Relaxed point defects in SnNb2O6 (C2/c)

Each is one defect in a periodic cell, named by the atoms that it adds and removes. Nearby atoms may have rearranged, and its site needn't be the most stable one. Unless it was free, the lattice is the bulk crystal's, which may come from another functional.

O in place of one Nb atom (Nb15O49Sn8, charge -3), loosely relaxed in r2SCAN:
72
Lattice="8.4747 2.4459 5.5443 8.6936 2.4459 -5.6262 0.1094 9.7834 -5.5852" pbc="T T T"
O 6.333 9.575 -8.06
Sn 8.753 6.205 -7.039
Sn 8.761 11.149 -6.913
Nb 5.841 8.538 -6.578
O 3.903 9.455 -6.493
O 12.616 11.694 -6.342
O 7.509 7.717 -6.15
O 11.111 9.541 -6.03
O 9.977 7.048 -5.263
O 6.292 9.976 -5.255
O 14.917 12.449 -5.27
O 6.252 5.079 -5.218
O 9.888 11.803 -5.062
O 1.353 9.482 -5.01
O 4.931 7.633 -4.814
Nb 11.652 11.112 -4.764
O 13.548 10.018 -4.733
Nb 11.58 6.123 -4.635
Nb 3.016 8.641 -4.613
Sn 8.729 8.465 -4.271
Sn 8.814 3.732 -4.15
Nb 5.77 6.16 -3.816
Nb 14.38 8.569 -3.808
O 3.94 10.041 -3.79
Nb 5.695 11.05 -3.767
Nb 14.42 13.518 -3.846
O 3.807 5.157 -3.703
O 12.451 12.552 -3.696
O 12.481 7.584 -3.643
O 10.756 5.179 -3.393
O 7.431 6.974 -3.402
O 16.051 9.396 -3.361
O 7.459 2.125 -3.3
O 11.174 9.941 -3.279
O 7.458 11.778 -3.335
O 2.534 7.557 -3.164
O 6.241 4.664 -2.464
O 6.265 9.541 -2.461
O 1.289 5.248 -2.354
O 14.877 7.156 -2.427
O 9.868 7.739 -2.362
O 13.588 4.628 -2.13
O 4.887 2.128 -2.01
O 9.639 3.161 -2.048
O 4.889 6.971 -2.005
O 13.49 9.445 -1.987
Nb 2.955 1.169 -1.875
Nb 11.538 8.566 -1.913
Nb 2.931 6.052 -1.847
O 10.844 3.65 -1.38
Sn 8.662 6.197 -1.435
Sn 8.556 11.109 -1.436
Nb 14.262 6.008 -1.072
Nb 5.701 3.629 -1.02
Nb 5.676 8.507 -1.038
O 3.837 4.586 -0.924
O 12.348 6.98 -0.919
O 15.937 5.25 -0.564
O 7.327 2.787 -0.459
O 10.482 4.738 -0.482
O 7.368 7.714 -0.467
O 2.464 2.244 -0.445
O 11.029 9.591 -0.447
O 6.178 5.054 0.363
O 9.794 6.978 0.42
O 13.325 5.134 0.703
O 4.791 2.744 0.774
Nb 11.465 6.137 0.823
Sn 8.525 8.471 1.299
Sn 8.54 3.555 1.394
O 10.982 5.066 2.301
O 9.753 2.805 3.27

O in place of one Nb atom (Nb15O49Sn8, charge -5), loosely relaxed in r2SCAN:
72
Lattice="8.4747 2.4459 5.5443 8.6936 2.4459 -5.6262 0.1094 9.7834 -5.5852" pbc="T T T"
O 11.029 12.309 -8.461
O 9.619 12.292 -8.148
O 6.272 9.543 -8.037
Sn 8.694 6.198 -6.965
Sn 8.64 10.955 -6.842
Nb 5.779 8.576 -6.512
O 3.876 9.496 -6.433
O 12.672 11.852 -6.272
O 7.44 7.692 -6.088
O 11.162 9.614 -6.109
O 6.414 10.047 -5.302
O 6.304 5.109 -5.184
O 9.936 7.009 -5.165
O 1.262 9.441 -5.176
O 9.883 11.817 -5.162
O 14.983 12.477 -5.244
O 4.889 7.661 -4.777
Nb 11.629 11.1 -4.823
O 13.55 10.057 -4.729
Nb 11.564 6.116 -4.538
Nb 2.923 8.751 -4.484
Sn 8.638 3.587 -4.211
Sn 8.681 8.434 -4.196
O 4.226 10.012 -3.883
Nb 14.287 13.469 -3.85
Nb 5.692 6.159 -3.803
Nb 14.361 8.596 -3.792
Nb 5.776 11.101 -3.779
O 3.934 5.209 -3.579
O 12.477 7.635 -3.625
O 12.378 12.57 -3.647
O 7.545 11.846 -3.379
O 7.213 2.184 -3.277
O 7.404 6.99 -3.282
O 2.416 7.322 -3.328
O 16.043 9.391 -3.323
O 11.155 9.98 -3.291
O 10.864 5.292 -3.161
O 6.272 4.737 -2.382
O 14.852 7.202 -2.382
O 6.366 9.633 -2.406
O 9.842 7.798 -2.315
O 1.242 5.225 -2.249
O 13.636 4.675 -2.138
O 4.863 7.098 -1.978
O 13.462 9.476 -1.974
O 4.852 2.142 -1.937
Nb 2.94 5.998 -1.929
Nb 11.525 8.638 -1.865
Nb 2.911 1.235 -1.825
Sn 8.595 11.121 -1.467
Sn 8.641 6.241 -1.421
Nb 5.696 3.644 -1.008
Nb 14.23 6.044 -1.039
Nb 5.695 8.574 -1.027
O 3.843 4.603 -0.878
O 12.346 7.048 -0.866
O 15.927 5.266 -0.563
O 7.378 2.83 -0.508
O 7.356 7.728 -0.439
O 11.012 9.673 -0.444
O 2.445 2.212 -0.3
O 10.702 4.682 -0.289
O 6.191 5.067 0.402
O 9.807 7.095 0.46
O 13.339 5.169 0.716
Nb 11.361 5.971 0.726
O 4.822 2.799 0.816
Sn 8.589 3.594 1.299
Sn 8.535 8.5 1.368
O 10.996 5.167 2.448
O 9.746 2.856 3.244

O in place of one Nb atom (Nb15O49Sn8, charge -2, atomic moments summing to 0.8 μB), loosely relaxed in r2SCAN:
72
Lattice="8.4747 2.4459 5.5443 8.6936 2.4459 -5.6262 0.1094 9.7834 -5.5852" pbc="T T T"
O 6.368 9.599 -8.021
Sn 8.808 11.254 -7.122
Sn 8.767 6.158 -6.973
Nb 5.848 8.567 -6.569
O 3.963 9.496 -6.446
O 12.708 11.698 -6.396
O 7.519 7.666 -6.126
O 11.217 9.513 -6.022
O 10.01 7 -5.213
O 6.362 9.907 -5.196
O 9.99 11.875 -5.179
O 14.979 12.315 -5.229
O 6.431 4.813 -5.016
O 1.305 9.457 -4.931
Nb 11.716 11.154 -4.92
O 5.012 7.55 -4.775
O 13.689 9.983 -4.769
Sn 8.426 3.602 -4.587
Nb 11.584 6.082 -4.559
Nb 2.978 8.641 -4.606
Sn 8.687 8.437 -4.336
Nb 14.321 13.47 -3.909
Nb 5.723 6.068 -3.78
Nb 14.457 8.533 -3.776
O 3.984 9.973 -3.738
Nb 5.709 10.962 -3.732
O 12.454 12.518 -3.662
O 3.982 5.15 -3.571
O 12.535 7.576 -3.626
O 7.364 2.142 -3.447
O 7.648 6.704 -3.399
O 16.156 9.317 -3.326
O 11.209 9.968 -3.336
O 7.489 11.72 -3.343
O 2.514 7.488 -3.196
O 10.717 5.492 -3.102
O 8.602 4.134 -2.456
O 6.358 9.498 -2.379
O 6.245 4.729 -2.264
O 14.892 7.183 -2.29
O 9.878 7.843 -2.299
O 9.893 12.554 -2.268
O 9.695 3.218 -2.17
O 1.28 5.274 -2.185
O 13.568 4.604 -2.133
O 4.887 2.129 -2.028
O 4.934 6.995 -1.99
Nb 11.587 8.701 -1.998
O 13.537 9.461 -2
Nb 2.942 1.191 -1.869
Nb 3.023 6 -1.832
Sn 8.937 6.123 -1.843
Sn 8.536 10.997 -1.571
Nb 14.118 5.998 -1.07
Nb 5.702 3.562 -0.959
Nb 5.896 8.359 -0.961
O 12.366 7.02 -0.857
O 3.849 4.56 -0.815
O 7.518 7.31 -0.746
O 15.876 5.116 -0.617
O 7.358 2.709 -0.476
O 11.128 9.71 -0.504
O 10.043 5.254 -0.386
O 2.473 2.195 -0.345
O 6.25 4.909 0.5
O 13.238 5.062 0.676
O 10.099 7.55 0.745
O 4.789 2.665 0.832
Nb 11.284 6.155 0.753
Sn 8.547 3.527 1.327
Sn 8.62 8.619 1.677
O 10.94 5.083 2.314

O in place of one Nb atom (Nb15O49Sn8, charge -4, atomic moments summing to 0.8 μB), loosely relaxed in r2SCAN:
72
Lattice="8.4747 2.4459 5.5443 8.6936 2.4459 -5.6262 0.1094 9.7834 -5.5852" pbc="T T T"
O 11.001 12.313 -8.388
O 9.629 12.369 -8.146
O 6.282 9.539 -8.045
Sn 8.698 6.203 -6.983
Sn 8.567 10.997 -6.83
Nb 5.782 8.562 -6.532
O 3.891 9.493 -6.439
O 12.664 11.835 -6.287
O 7.454 7.703 -6.097
O 11.166 9.595 -6.092
O 6.442 10.068 -5.326
O 14.969 12.478 -5.253
O 6.346 5.083 -5.154
O 9.933 7 -5.163
O 1.283 9.473 -5.165
O 9.864 11.806 -5.176
O 4.911 7.662 -4.785
Nb 11.62 11.095 -4.838
O 13.548 10.058 -4.727
Nb 11.551 6.102 -4.523
Nb 2.939 8.746 -4.511
Sn 8.524 3.543 -4.285
Sn 8.683 8.423 -4.205
O 4.212 10.006 -3.874
Nb 14.266 13.46 -3.861
Nb 5.699 6.162 -3.801
Nb 14.356 8.6 -3.801
Nb 5.788 11.093 -3.801
O 12.381 12.571 -3.659
O 3.931 5.226 -3.58
O 12.476 7.623 -3.615
O 7.548 11.844 -3.362
O 7.228 2.157 -3.26
O 7.414 6.986 -3.283
O 2.452 7.381 -3.295
O 16.046 9.388 -3.329
O 11.157 9.988 -3.283
O 10.838 5.266 -3.159
O 6.276 4.721 -2.387
O 14.863 7.205 -2.374
O 6.369 9.622 -2.427
O 1.249 5.235 -2.259
O 9.847 7.796 -2.322
O 13.668 4.664 -2.126
O 4.881 7.081 -1.972
O 13.469 9.471 -1.976
O 4.856 2.135 -1.934
Nb 2.944 5.995 -1.923
Nb 11.518 8.647 -1.878
Nb 2.915 1.238 -1.819
Sn 8.579 11.137 -1.485
Sn 8.647 6.232 -1.42
Nb 14.196 6.064 -1.053
Nb 5.675 3.655 -1.011
Nb 5.702 8.572 -1.04
O 3.836 4.596 -0.873
O 12.363 7.046 -0.862
O 7.362 2.836 -0.485
O 15.94 5.273 -0.533
O 7.362 7.733 -0.441
O 11.026 9.675 -0.437
O 2.445 2.207 -0.298
O 10.706 4.673 -0.267
O 6.184 5.065 0.401
O 9.815 7.099 0.45
O 13.344 5.173 0.728
Nb 11.361 5.973 0.741
O 4.812 2.787 0.829
Sn 8.601 3.605 1.31
Sn 8.526 8.498 1.351
O 10.996 5.175 2.464
O 9.753 2.85 3.236

O in place of one Sn atom (Nb16O49Sn7, charge +2), loosely relaxed in r2SCAN:
72
Lattice="8.4747 2.4459 5.5443 8.6936 2.4459 -5.6262 0.1094 9.7834 -5.5852" pbc="T T T"
O 6.268 9.554 -8.066
O 10.136 12.355 -7.859
Sn 8.742 6.177 -7.04
Sn 8.976 11.171 -6.702
Nb 5.801 8.481 -6.632
O 3.908 9.485 -6.472
O 12.564 11.97 -6.474
O 7.5 7.733 -6.156
O 10.891 9.771 -6.209
O 6.16 5.199 -5.308
O 1.28 9.075 -5.34
O 9.935 6.975 -5.197
O 6.278 9.985 -5.248
O 14.897 12.446 -5.247
O 9.963 11.953 -5.098
O 13.436 10.061 -4.871
O 4.89 7.691 -4.793
Nb 11.594 6.156 -4.668
Nb 11.714 11.11 -4.657
Nb 3.01 8.594 -4.646
Sn 8.665 8.434 -4.35
O 7.569 2.37 -3.94
Nb 14.366 8.577 -3.858
Nb 5.744 6.163 -3.812
Nb 5.779 11.041 -3.824
Nb 14.43 13.561 -3.828
O 12.408 7.674 -3.743
O 3.898 10.124 -3.696
O 12.466 12.606 -3.733
O 3.838 5.207 -3.647
O 7.417 7.02 -3.382
O 15.987 9.429 -3.376
O 2.514 7.493 -3.265
O 11.08 10.05 -3.276
O 11.081 5.131 -3.217
O 7.608 11.668 -3.161
O 14.745 7.117 -2.551
O 7.352 2.132 -2.545
O 6.257 9.561 -2.472
O 6.239 4.699 -2.445
O 9.762 7.853 -2.449
O 1.31 5.249 -2.328
O 13.476 4.573 -2.051
O 13.433 9.458 -2.069
O 4.844 2.171 -1.986
O 4.853 7.046 -1.983
Nb 11.516 3.638 -1.908
Nb 11.509 8.53 -1.938
Nb 3.064 1.248 -1.807
Nb 2.958 6.064 -1.83
Sn 8.606 6.286 -1.488
Sn 8.627 11.631 -1.39
Nb 14.167 6.108 -1.063
Nb 5.814 3.625 -1.007
O 12.282 6.989 -0.976
Nb 5.714 8.551 -1.03
O 3.843 4.604 -0.856
O 15.858 5.408 -0.635
O 7.399 7.777 -0.504
O 11.123 9.51 -0.461
O 2.45 2.234 -0.388
O 10.995 4.666 -0.445
O 7.396 2.741 -0.236
O 6.203 5.115 0.295
O 9.793 6.993 0.42
O 4.841 2.77 0.817
O 13.369 5.228 0.766
Nb 11.452 6.165 0.911
Sn 8.613 3.662 1.395
Sn 8.572 8.474 1.371
O 10.94 5.118 2.348
O 9.831 2.883 3.159

O in place of one Sn atom (Nb16O49Sn7, charge -2), loosely relaxed in r2SCAN:
72
Lattice="8.4747 2.4459 5.5443 8.6936 2.4459 -5.6262 0.1094 9.7834 -5.5852" pbc="T T T"
O 7.862 11.323 -8.82
O 6.255 9.492 -8.054
O 10.056 12.445 -7.758
Sn 8.729 6.188 -6.992
Sn 8.813 11.022 -6.816
Nb 5.807 8.506 -6.565
O 12.528 11.968 -6.451
O 3.887 9.476 -6.449
O 7.471 7.694 -6.106
O 11.15 9.636 -6.039
O 14.863 12.501 -5.297
O 6.26 5.114 -5.234
O 1.386 9.39 -5.197
O 6.226 9.992 -5.247
O 9.895 6.962 -5.15
O 9.96 11.889 -5.068
O 4.898 7.66 -4.776
O 13.523 10.121 -4.801
Nb 11.568 6.168 -4.671
Nb 2.949 8.655 -4.62
Nb 11.65 11.078 -4.648
Sn 8.671 8.481 -4.217
Nb 5.753 6.173 -3.816
Nb 14.358 8.596 -3.793
Nb 5.775 11.092 -3.782
Nb 14.411 13.52 -3.808
O 7.123 2.78 -3.708
O 3.838 5.211 -3.66
O 12.395 7.673 -3.724
O 12.463 12.6 -3.693
O 3.824 10.124 -3.642
O 7.446 11.862 -3.468
O 16.019 9.408 -3.366
O 7.42 6.987 -3.336
O 11.055 5.119 -3.237
O 2.432 7.51 -3.215
O 11.101 10.023 -3.228
O 14.741 7.175 -2.462
O 6.231 9.59 -2.463
O 6.152 4.826 -2.357
O 9.845 7.729 -2.369
O 1.271 5.265 -2.281
O 13.468 4.588 -2.076
O 4.896 2.142 -1.99
O 4.828 7.094 -1.992
O 13.425 9.459 -2.015
Nb 11.476 3.61 -1.918
Nb 11.53 8.507 -1.866
Nb 2.969 1.187 -1.836
Nb 2.941 6.086 -1.85
Sn 8.597 6.212 -1.457
Sn 8.726 11.119 -1.336
Nb 5.736 3.642 -0.993
Nb 14.328 6.011 -0.997
Nb 5.699 8.552 -1.012
O 3.78 4.609 -0.865
O 12.333 7.026 -0.926
O 15.972 5.269 -0.847
O 7.406 2.855 -0.605
O 10.964 4.71 -0.471
O 7.356 7.73 -0.532
O 2.459 2.285 -0.434
O 11.041 9.561 -0.435
O 6.159 5.086 0.383
O 9.8 6.968 0.425
O 13.334 5.213 0.671
O 4.799 2.78 0.782
Nb 11.478 6.15 0.879
Sn 8.618 3.613 1.392
Sn 8.582 8.467 1.355
O 10.978 5.108 2.339
O 9.779 2.849 3.214

O in place of one Sn atom (Nb16O49Sn7, charge -4), loosely relaxed in r2SCAN:
72
Lattice="8.4747 2.4459 5.5443 8.6936 2.4459 -5.6262 0.1094 9.7834 -5.5852" pbc="T T T"
O 7.457 11.771 -8.877
O 6.277 9.508 -8.076
O 10.043 12.513 -7.886
Sn 8.687 11.083 -7.232
Nb 5.823 8.484 -6.599
O 3.888 9.416 -6.474
O 12.543 11.87 -6.521
Sn 8.496 5.838 -6.267
O 7.493 7.732 -6.239
O 11.105 9.545 -6.073
O 6.104 5.099 -5.367
O 6.228 9.966 -5.256
O 14.89 12.378 -5.324
O 10.082 7.015 -5.235
O 1.399 9.302 -5.181
O 9.963 11.827 -5.133
O 13.531 10.03 -4.891
O 4.997 7.616 -4.756
Nb 11.653 6.108 -4.679
Nb 11.614 10.999 -4.749
Nb 2.99 8.59 -4.628
O 7.916 6.203 -4.224
Sn 8.609 8.301 -4.069
Nb 14.408 8.563 -3.852
Nb 14.373 13.447 -3.907
Nb 5.805 11.04 -3.767
O 3.917 5.159 -3.697
Nb 5.926 6.188 -3.741
O 12.44 7.617 -3.711
O 3.852 10.082 -3.675
O 12.427 12.48 -3.709
O 7.463 11.862 -3.439
O 11.051 5.084 -3.269
O 15.993 9.346 -3.346
O 11.096 9.934 -3.29
O 2.486 7.474 -3.219
O 14.766 7.061 -2.55
O 7.003 7.493 -2.595
O 6.23 4.666 -2.468
O 1.37 5.138 -2.401
O 9.837 7.674 -2.33
O 6.203 9.781 -2.337
O 13.393 4.613 -2.106
O 4.867 2.09 -1.997
O 4.782 6.949 -2.009
O 13.449 9.418 -2.05
Nb 2.951 1.128 -1.862
Nb 11.518 3.574 -1.906
Nb 2.921 5.972 -1.855
Nb 11.551 8.478 -1.913
Sn 8.594 6.212 -1.308
Sn 8.664 11.098 -1.317
Nb 5.818 8.38 -1.092
Nb 5.74 3.561 -1.044
Nb 14.294 6.035 -1.041
O 12.282 6.946 -0.962
O 3.858 4.523 -0.888
O 15.896 5.183 -0.693
O 7.42 2.795 -0.577
O 10.999 4.651 -0.462
O 11.115 9.505 -0.45
O 2.466 2.199 -0.428
O 7.403 7.686 -0.24
O 6.21 5.047 0.309
O 9.817 6.951 0.448
O 13.364 5.157 0.707
O 4.842 2.745 0.761
Nb 11.501 6.162 0.905
Sn 8.62 3.55 1.299
Sn 8.577 8.404 1.54
O 11.017 5.034 2.307
O 9.741 2.817 3.231

O in place of one Sn atom (Nb16O49Sn7, charge +1, atomic moments summing to 0.8 μB), loosely relaxed in r2SCAN:
72
Lattice="8.4747 2.4459 5.5443 8.6936 2.4459 -5.6262 0.1094 9.7834 -5.5852" pbc="T T T"
O 6.291 9.576 -8.054
O 10.108 12.409 -7.874
Sn 8.742 6.192 -7.025
Sn 8.903 11.135 -6.81
Nb 5.813 8.49 -6.628
O 3.904 9.481 -6.474
O 12.556 11.97 -6.471
O 7.495 7.735 -6.147
O 11.075 9.678 -6.11
O 6.183 5.187 -5.303
O 1.29 9.099 -5.346
O 9.925 6.959 -5.17
O 6.26 9.986 -5.236
O 14.921 12.452 -5.248
O 9.955 11.897 -5.146
O 4.883 7.689 -4.795
O 13.483 10.099 -4.835
Nb 11.59 6.167 -4.668
Nb 11.682 11.095 -4.663
Nb 3.011 8.59 -4.641
Sn 8.67 8.459 -4.288
O 7.498 2.448 -3.996
Nb 14.372 8.597 -3.863
Nb 5.754 6.163 -3.812
Nb 5.773 11.052 -3.812
Nb 14.406 13.564 -3.837
O 3.837 5.21 -3.658
O 12.41 7.683 -3.742
O 3.894 10.119 -3.688
O 12.469 12.604 -3.743
O 7.418 6.996 -3.369
O 16.008 9.425 -3.384
O 11.1 5.131 -3.217
O 2.505 7.519 -3.237
O 11.08 10.05 -3.246
O 7.612 11.676 -3.189
O 7.272 2.234 -2.594
O 14.742 7.128 -2.548
O 6.265 9.578 -2.452
O 6.219 4.726 -2.44
O 9.804 7.792 -2.395
O 1.296 5.278 -2.303
O 13.48 4.578 -2.054
O 13.451 9.463 -2.06
O 4.824 2.164 -1.977
O 4.861 7.055 -1.985
Nb 11.508 3.631 -1.906
Nb 11.514 8.529 -1.93
Nb 3.052 1.242 -1.807
Nb 2.977 6.05 -1.828
Sn 8.604 6.242 -1.472
Sn 8.639 11.597 -1.411
Nb 14.177 6.116 -1.068
Nb 5.811 3.616 -1.017
O 12.298 6.994 -0.959
Nb 5.719 8.553 -1.016
O 3.831 4.572 -0.86
O 15.875 5.403 -0.691
O 7.394 7.757 -0.519
O 2.449 2.219 -0.379
O 10.983 4.672 -0.444
O 11.107 9.505 -0.447
O 7.375 2.754 -0.261
O 6.181 5.115 0.294
O 9.787 6.974 0.434
O 4.846 2.77 0.82
O 13.352 5.224 0.752
Nb 11.451 6.162 0.909
Sn 8.619 3.629 1.351
Sn 8.579 8.481 1.361
O 10.945 5.121 2.357
O 9.835 2.86 3.131

O in place of one Sn atom (Nb16O49Sn7, charge -1, atomic moments summing to 0.8 μB), loosely relaxed in r2SCAN:
72
Lattice="8.4747 2.4459 5.5443 8.6936 2.4459 -5.6262 0.1094 9.7834 -5.5852" pbc="T T T"
O 7.948 11.208 -8.857
O 6.219 9.507 -8.039
O 10.067 12.451 -7.764
Sn 8.725 6.184 -6.999
Sn 8.855 11.121 -6.789
Nb 5.795 8.493 -6.554
O 12.529 11.962 -6.463
O 3.887 9.482 -6.448
O 7.48 7.712 -6.112
O 11.067 9.669 -6.086
O 6.245 9.996 -5.25
O 14.835 12.497 -5.286
O 6.263 5.133 -5.25
O 9.897 6.971 -5.159
O 1.385 9.394 -5.202
O 9.918 11.861 -5.088
O 4.899 7.666 -4.779
O 13.482 10.1 -4.819
Nb 11.567 6.169 -4.668
Nb 2.944 8.663 -4.626
Nb 11.668 11.071 -4.648
Sn 8.676 8.477 -4.239
Nb 5.752 6.171 -3.824
Nb 14.357 8.575 -3.797
Nb 5.774 11.094 -3.792
Nb 14.406 13.497 -3.796
O 3.837 5.22 -3.665
O 12.398 7.67 -3.724
O 12.448 12.604 -3.71
O 7.223 2.695 -3.593
O 3.828 10.132 -3.645
O 16 9.424 -3.369
O 7.434 11.878 -3.444
O 7.414 7.009 -3.337
O 11.053 5.128 -3.228
O 2.424 7.514 -3.223
O 11.104 10.024 -3.242
O 14.756 7.162 -2.471
O 6.234 9.592 -2.466
O 6.156 4.794 -2.387
O 9.835 7.753 -2.393
O 1.263 5.267 -2.301
O 13.466 4.587 -2.064
O 4.884 2.142 -1.987
O 4.828 7.085 -1.995
O 13.422 9.453 -2.017
Nb 11.502 3.629 -1.919
Nb 2.93 6.089 -1.86
Nb 11.531 8.505 -1.862
Nb 2.96 1.191 -1.825
Sn 8.597 6.233 -1.466
Sn 8.716 11.117 -1.335
Nb 5.721 3.644 -1.004
Nb 14.33 6.009 -0.992
Nb 5.693 8.549 -1.03
O 3.784 4.624 -0.866
O 12.332 7.02 -0.924
O 15.958 5.248 -0.779
O 7.402 2.835 -0.605
O 10.998 4.7 -0.455
O 7.356 7.746 -0.514
O 2.447 2.29 -0.43
O 11.042 9.565 -0.442
O 6.167 5.086 0.369
O 9.806 6.977 0.43
O 13.374 5.228 0.719
O 4.794 2.782 0.781
Nb 11.484 6.15 0.888
Sn 8.615 3.623 1.419
Sn 8.579 8.455 1.351
O 10.979 5.112 2.346
O 9.771 2.848 3.21

Nb in place of one O atom (Nb17O47Sn8, charge +1), loosely relaxed in r2SCAN:
72
Lattice="8.4747 2.4459 5.5443 8.6936 2.4459 -5.6262 0.1094 9.7834 -5.5852" pbc="T T T"
O 7.558 11.831 -8.918
O 6.346 9.598 -8.025
Sn 8.665 6.176 -7.016
Sn 8.754 11.06 -7.037
Nb 5.82 8.542 -6.596
O 12.491 11.887 -6.462
O 3.941 9.59 -6.323
O 7.457 7.727 -6.091
O 11.127 9.513 -5.946
O 14.867 12.415 -5.289
O 6.315 5.058 -5.182
O 6.319 9.932 -5.175
O 9.939 11.87 -5.156
O 9.786 6.989 -5.064
O 1.546 9.613 -5.11
Nb 11.501 6.341 -4.793
O 4.918 7.595 -4.76
O 13.507 10.08 -4.811
Nb 11.557 11.024 -4.671
Nb 3.054 8.283 -4.555
Sn 8.56 3.629 -4.169
Sn 8.556 8.517 -4.182
Nb 14.36 13.495 -3.873
Nb 14.352 8.599 -3.795
Nb 5.781 6.081 -3.736
O 12.406 7.679 -3.678
Nb 5.875 10.934 -3.664
O 12.464 12.521 -3.703
O 3.798 5.257 -3.635
O 11.188 4.981 -3.373
O 16.005 9.419 -3.356
O 7.392 6.968 -3.267
O 11.035 10.01 -3.206
O 2.367 7.63 -2.971
O 6.19 4.655 -2.391
O 14.782 7.188 -2.421
O 9.887 7.646 -2.352
O 6.251 9.504 -2.41
O 9.841 2.849 -2.303
O 1.274 5.221 -2.275
Nb 2.964 1.246 -2.01
O 4.876 2.153 -2.037
O 13.503 4.533 -1.992
O 4.84 7.011 -1.97
O 13.422 9.521 -2.03
Nb 11.55 3.55 -1.873
Nb 11.509 8.507 -1.912
Nb 2.907 6.056 -1.827
Sn 8.649 6.159 -1.403
Sn 8.689 11.178 -1.415
Nb 14.309 6.035 -1.034
Nb 5.721 3.55 -0.941
O 12.441 7.098 -0.882
Nb 5.698 8.425 -0.944
O 3.823 4.631 -0.797
O 2.278 2.535 -0.654
O 11.023 4.851 -0.589
O 7.391 2.79 -0.526
O 15.999 5.307 -0.512
O 7.359 7.659 -0.476
O 10.904 9.614 -0.516
O 6.138 4.989 0.449
O 9.794 7.022 0.419
O 4.705 2.562 0.7
O 13.405 5.208 0.747
Nb 3.088 1.137 0.786
Nb 11.467 6.214 0.813
Sn 8.566 3.639 1.297
Sn 8.527 8.48 1.362
O 10.957 5.105 2.213
O 7.304 2.25 2.288
O 9.785 2.847 3.191

Nb in place of one O atom (Nb17O47Sn8, charge +3), loosely relaxed in r2SCAN:
72
Lattice="8.4747 2.4459 5.5443 8.6936 2.4459 -5.6262 0.1094 9.7834 -5.5852" pbc="T T T"
O 7.585 11.828 -8.92
O 6.314 9.62 -7.982
Sn 8.635 6.22 -6.963
Sn 8.729 11.043 -7.045
Nb 5.742 8.523 -6.598
O 3.811 9.389 -6.636
O 12.488 11.894 -6.515
O 7.411 7.813 -6.014
O 11.102 9.5 -5.911
O 14.852 12.424 -5.266
O 6.316 5.142 -5.202
O 9.966 11.899 -5.172
O 9.827 6.988 -5.051
O 5.711 10.069 -5.105
Nb 3.673 10.774 -5.118
O 1.753 9.713 -5.006
Nb 11.528 6.273 -4.765
O 13.513 10.083 -4.809
O 4.842 7.614 -4.734
Nb 11.56 11.016 -4.695
Nb 2.92 8.161 -4.573
Sn 8.594 8.523 -4.186
Sn 8.723 3.634 -4.119
Nb 14.372 8.575 -3.81
O 12.436 12.577 -3.769
Nb 14.38 13.516 -3.843
Nb 5.78 6.157 -3.711
O 12.412 7.656 -3.683
O 11.24 4.699 -3.574
O 3.765 5.298 -3.629
Nb 5.937 11.098 -3.452
O 7.593 11.903 -3.384
O 16.003 9.415 -3.324
O 7.388 7.003 -3.241
O 11.054 10.028 -3.197
O 2.372 7.657 -2.888
O 14.782 7.115 -2.462
O 6.166 4.664 -2.429
O 9.911 7.595 -2.397
O 6.272 9.535 -2.4
O 9.824 2.848 -2.285
O 1.264 5.235 -2.251
O 4.847 2.123 -1.956
O 13.483 4.563 -2.003
Nb 11.513 8.474 -1.958
O 13.46 9.469 -2.016
Nb 11.513 3.59 -1.857
O 4.854 7.007 -1.944
Nb 2.893 6.05 -1.79
Sn 8.616 6.17 -1.394
Sn 8.694 11.137 -1.408
Nb 5.718 3.572 -0.974
Nb 14.358 6.127 -0.932
O 12.416 7.096 -0.877
Nb 5.697 8.434 -0.913
O 3.806 4.597 -0.768
O 2.408 2.445 -0.585
O 11.035 4.838 -0.587
O 7.378 2.792 -0.531
O 16 5.286 -0.533
O 7.37 7.684 -0.463
O 10.826 9.535 -0.532
O 6.173 5.042 0.394
O 9.792 7.01 0.415
O 4.798 2.694 0.842
O 13.404 5.241 0.776
Nb 11.479 6.272 0.84
Sn 8.589 3.682 1.192
Sn 8.52 8.467 1.384
O 10.903 5.136 2.211
O 9.677 2.882 3.231
Nb 11.352 3.647 3.41

Nb in place of one O atom (Nb17O47Sn8, charge +5), loosely relaxed in r2SCAN:
72
Lattice="8.4747 2.4459 5.5443 8.6936 2.4459 -5.6262 0.1094 9.7834 -5.5852" pbc="T T T"
O 7.518 11.789 -9.064
O 6.474 9.646 -7.988
Sn 8.501 10.493 -7.717
Sn 8.78 6.305 -6.948
Nb 5.796 8.495 -6.602
O 12.447 11.885 -6.507
O 3.913 9.473 -6.442
O 7.485 7.749 -6.11
O 11.05 9.563 -5.994
O 6.367 10.045 -5.312
O 14.789 12.414 -5.312
O 6.282 5.152 -5.244
O 9.9 6.956 -5.155
O 1.313 9.41 -5.042
O 9.952 11.892 -5.002
O 13.478 10.094 -4.864
O 4.936 7.701 -4.785
Nb 2.962 8.552 -4.681
Nb 11.558 6.136 -4.627
Nb 11.658 10.949 -4.637
Sn 8.586 3.595 -4.336
Sn 8.693 8.535 -4.233
Nb 14.324 8.599 -3.873
Nb 5.852 11.088 -3.898
Nb 14.227 13.502 -3.913
Nb 5.748 6.233 -3.775
O 3.788 5.221 -3.678
O 12.432 7.633 -3.651
O 3.828 10.122 -3.712
O 12.466 12.474 -3.652
O 15.973 9.42 -3.382
O 7.414 6.979 -3.269
O 10.999 5.044 -3.238
O 11.055 9.968 -3.208
O 2.463 7.614 -3.147
O 6.13 4.7 -2.494
O 14.906 7.092 -2.549
O 6.153 9.614 -2.494
O 9.863 7.67 -2.355
O 1.27 5.286 -2.327
O 4.852 2.134 -2.015
Nb 11.864 3.595 -2.046
O 13.463 4.668 -1.996
O 4.839 7.03 -2.005
O 13.447 9.472 -2.027
Nb 11.516 8.465 -1.879
Nb 2.954 1.178 -1.807
Nb 2.921 6.109 -1.82
Sn 8.569 6.262 -1.487
Sn 8.603 11.036 -1.396
Nb 5.588 3.672 -1.06
Nb 5.712 8.532 -1.062
Nb 14.321 6.197 -1.001
O 3.778 4.613 -0.851
O 12.361 7.002 -0.888
O 7.4 2.96 -0.753
Nb 9.269 3.408 -0.601
O 15.978 5.348 -0.562
O 10.89 4.58 -0.505
O 7.398 7.748 -0.542
O 2.438 2.272 -0.405
O 10.99 9.561 -0.432
O 6.166 5.12 0.33
O 9.77 6.929 0.4
O 13.341 5.203 0.714
O 4.805 2.77 0.791
Nb 11.464 6.19 0.925
Sn 8.528 8.362 1.274
Sn 8.332 3.997 2.138
O 7.318 2.137 2.298
O 10.96 5.048 2.309
O 9.698 2.861 3.352
